Relaxed surfaces of BiFeO3 (P4mm)

Miller indices refer to the conventional cell with roughly a = 3.7 Å, c = 4.8 Å. A slab's termination, or an adsorbate's site, needn't be the most stable one. Unless it was free, the lattice is the bulk crystal's, which may come from another functional.

A (100) slab (4 Bi, 4 Fe and 12 O atoms), relaxed in r2SCAN with the first 4 atoms held:
20
Lattice="4.7812 0 0 0 7.4276 0 0 0 21.8876" pbc="T T F"
Bi 0.023 0 10.944
O 1.379 1.857 10.944
Bi 0.023 3.714 10.944
O 1.379 5.571 10.944
O 1.428 5.758 7.181
Bi 4.626 7.039 7.539
Fe 2.031 5.427 8.936
O 1.698 3.611 9.045
O 1.316 0.074 9.052
O 3.886 5.841 9.115
Fe 2.139 1.855 9.229
O 3.894 1.444 9.288
O 3.894 5.158 12.599
Fe 2.139 5.569 12.659
O 3.886 2.127 12.772
O 1.316 3.788 12.836
O 1.698 7.325 12.842
Fe 2.031 1.713 12.952
Bi 4.626 3.325 14.349
O 1.428 2.044 14.706

A (100) slab with OH added as an adsorbate (8 Bi, 8 Fe, 1 H and 25 O atoms, net moment 1 μB), relaxed in r2SCAN with the first 24 atoms held:
42
Lattice="4.7812 7.4276 0 -4.7812 7.4276 0 0 0 21.8876" pbc="T T F"
O -3.353 5.758 5.931
O 1.428 5.758 5.931
Bi -0.155 7.039 6.289
Bi -0.155 14.467 6.289
Fe -2.75 5.427 7.686
Fe 2.031 5.427 7.686
O 1.698 3.611 7.795
O -3.465 7.502 7.802
O 1.316 7.502 7.802
O 1.698 11.038 7.795
O -0.895 5.841 7.865
O -0.895 13.268 7.865
O -0.887 1.444 8.038
O -0.887 8.872 8.038
Fe -2.642 9.283 7.979
Fe 2.139 9.283 7.979
Bi 0.023 3.714 9.694
O -3.403 5.571 9.694
O 1.379 5.571 9.694
Bi -4.759 7.428 9.694
Bi 0.023 7.428 9.694
O -3.403 9.285 9.694
O 1.379 9.285 9.694
Bi 0.023 11.141 9.694
O -2.259 7.437 11.111
O -0.973 2.127 11.193
O -0.764 5.01 11.395
Fe -2.469 5.652 11.439
Fe 1.968 5.58 11.47
O 1.39 11.14 11.488
O 1.586 7.408 11.602
Fe -2.576 9.179 11.596
Fe 1.976 9.214 11.595
O -0.796 9.83 11.58
O -0.967 12.701 11.564
O 1.403 3.73 11.683
Bi -0.28 3.018 13.021
Bi -0.086 11.382 12.994
O -3.68 8.891 13.093
O -3.362 5.707 13.195
O 2.192 9.463 13.247
H -3.625 6.621 13.402

A (100) slab with OH added as an adsorbate (8 Bi, 8 Fe, 1 H and 25 O atoms, net moment 1 μB), relaxed in r2SCAN with the first 24 atoms held:
42
Lattice="4.7812 7.4276 0 -4.7812 7.4276 0 0 0 21.8876" pbc="T T F"
O -3.353 5.758 5.931
O 1.428 5.758 5.931
Bi -0.155 7.039 6.289
Bi -0.155 14.467 6.289
Fe -2.75 5.427 7.686
Fe 2.031 5.427 7.686
O 1.698 3.611 7.795
O -3.465 7.502 7.802
O 1.316 7.502 7.802
O 1.698 11.038 7.795
O -0.895 5.841 7.865
O -0.895 13.268 7.865
O -0.887 1.444 8.038
O -0.887 8.872 8.038
Fe -2.642 9.283 7.979
Fe 2.139 9.283 7.979
Bi 0.023 3.714 9.694
O -3.403 5.571 9.694
O 1.379 5.571 9.694
Bi -4.759 7.428 9.694
Bi 0.023 7.428 9.694
O -3.403 9.285 9.694
O 1.379 9.285 9.694
Bi 0.023 11.141 9.694
O 2.209 7.5 11.341
O -0.94 9.521 11.311
O 1.359 3.736 11.404
O -0.868 5.209 11.427
Fe -2.645 5.54 11.432
O -0.876 2.254 11.515
Fe 2.197 5.616 11.48
O -0.846 12.396 11.499
Fe -2.779 9.128 11.629
O 1.405 11.091 11.634
O -3.131 7.301 11.66
Fe 2.127 9.234 11.702
Bi -0.387 10.649 12.998
Bi 0.159 3.642 13.142
O 1.16 9.084 13.165
O 1.54 5.485 13.346
O -2.923 9.767 13.416
H 1.21 6.335 13.664

A (100) slab (8 Bi, 8 Fe and 24 O atoms), relaxed in r2SCAN with the first 24 atoms held:
40
Lattice="4.7812 7.4276 0 -4.7812 7.4276 0 0 0 21.8876" pbc="T T F"
O -3.353 5.758 5.931
O 1.428 5.758 5.931
Bi -0.155 7.039 6.289
Bi -0.155 14.467 6.289
Fe -2.75 5.427 7.686
Fe 2.031 5.427 7.686
O 1.698 3.611 7.795
O -3.465 7.502 7.802
O 1.316 7.502 7.802
O 1.698 11.038 7.795
O -0.895 5.841 7.865
O -0.895 13.268 7.865
O -0.887 1.444 8.038
O -0.887 8.872 8.038
Fe -2.642 9.283 7.979
Fe 2.139 9.283 7.979
Bi 0.023 3.714 9.694
O -3.403 5.571 9.694
O 1.379 5.571 9.694
Bi -4.759 7.428 9.694
Bi 0.023 7.428 9.694
O -3.403 9.285 9.694
O 1.379 9.285 9.694
Bi 0.023 11.141 9.694
O -0.886 5.16 11.345
O -0.888 12.591 11.344
Fe -2.64 5.568 11.408
Fe 2.138 5.568 11.41
O -0.895 2.124 11.524
O -0.894 9.556 11.519
O 1.316 3.79 11.587
O -3.083 7.324 11.593
O 1.697 7.324 11.594
O 1.316 11.219 11.587
Fe -2.748 9.139 11.699
Fe 2.031 9.14 11.701
Bi -0.152 3.323 13.101
Bi -0.155 10.752 13.099
O -3.352 9.467 13.455
O 1.428 9.471 13.457

A (100) slab (8 Bi, 8 Fe and 24 O atoms), relaxed in HSE06+D4 with the first 24 atoms held:
40
Lattice="4.7812 7.4276 0 -4.7812 7.4276 0 0 0 21.8876" pbc="T T F"
O -3.353 5.758 5.931
O 1.428 5.758 5.931
Bi -0.155 7.039 6.289
Bi -0.155 14.467 6.289
Fe -2.75 5.427 7.686
Fe 2.031 5.427 7.686
O 1.698 3.611 7.795
O -3.465 7.502 7.802
O 1.316 7.502 7.802
O 1.698 11.038 7.795
O -0.895 5.841 7.865
O -0.895 13.268 7.865
O -0.887 1.444 8.038
O -0.887 8.872 8.038
Fe -2.642 9.283 7.979
Fe 2.139 9.283 7.979
Bi 0.023 3.714 9.694
O -3.403 5.571 9.694
O 1.379 5.571 9.694
Bi -4.759 7.428 9.694
Bi 0.023 7.428 9.694
O -3.403 9.285 9.694
O 1.379 9.285 9.694
Bi 0.023 11.141 9.694
O -0.892 5.146 11.33
O -0.892 12.573 11.33
Fe -2.635 5.567 11.391
Fe 2.146 5.567 11.391
O -0.898 2.128 11.5
O -0.898 9.555 11.5
O 1.307 3.791 11.57
O -3.092 7.324 11.572
O 1.689 7.324 11.572
O 1.307 11.219 11.57
Fe -2.745 9.137 11.678
Fe 2.036 9.137 11.678
Bi -0.151 3.313 13.066
Bi -0.151 10.741 13.066
O -3.358 9.474 13.423
O 1.424 9.474 13.423

A (100) slab with OH added as an adsorbate (8 Bi, 8 Fe, 1 H and 25 O atoms, net moment 1 μB), relaxed in HSE06+D4 with the first 24 atoms held:
42
Lattice="4.7812 7.4276 0 -4.7812 7.4276 0 0 0 21.8876" pbc="T T F"
O -3.353 5.758 5.931
O 1.428 5.758 5.931
Bi -0.155 7.039 6.289
Bi -0.155 14.467 6.289
Fe -2.75 5.427 7.686
Fe 2.031 5.427 7.686
O 1.698 3.611 7.795
O -3.465 7.502 7.802
O 1.316 7.502 7.802
O 1.698 11.038 7.795
O -0.895 5.841 7.865
O -0.895 13.268 7.865
O -0.887 1.444 8.038
O -0.887 8.872 8.038
Fe -2.642 9.283 7.979
Fe 2.139 9.283 7.979
Bi 0.023 3.714 9.694
O -3.403 5.571 9.694
O 1.379 5.571 9.694
Bi -4.759 7.428 9.694
Bi 0.023 7.428 9.694
O -3.403 9.285 9.694
O 1.379 9.285 9.694
Bi 0.023 11.141 9.694
O 2.239 7.503 11.303
O -0.941 9.513 11.302
O 1.349 3.736 11.385
O -0.873 5.214 11.398
Fe -2.638 5.545 11.412
O -0.865 2.271 11.499
Fe 2.201 5.603 11.47
O -0.853 12.362 11.497
O -3.156 7.3 11.644
Fe -2.78 9.126 11.616
Fe 2.139 9.226 11.649
O 1.393 11.09 11.611
Bi -0.366 10.641 12.955
Bi 0.152 3.628 13.104
O 1.199 9.071 13.104
O 1.523 5.487 13.312
O -2.948 9.767 13.388
H 1.211 6.334 13.645
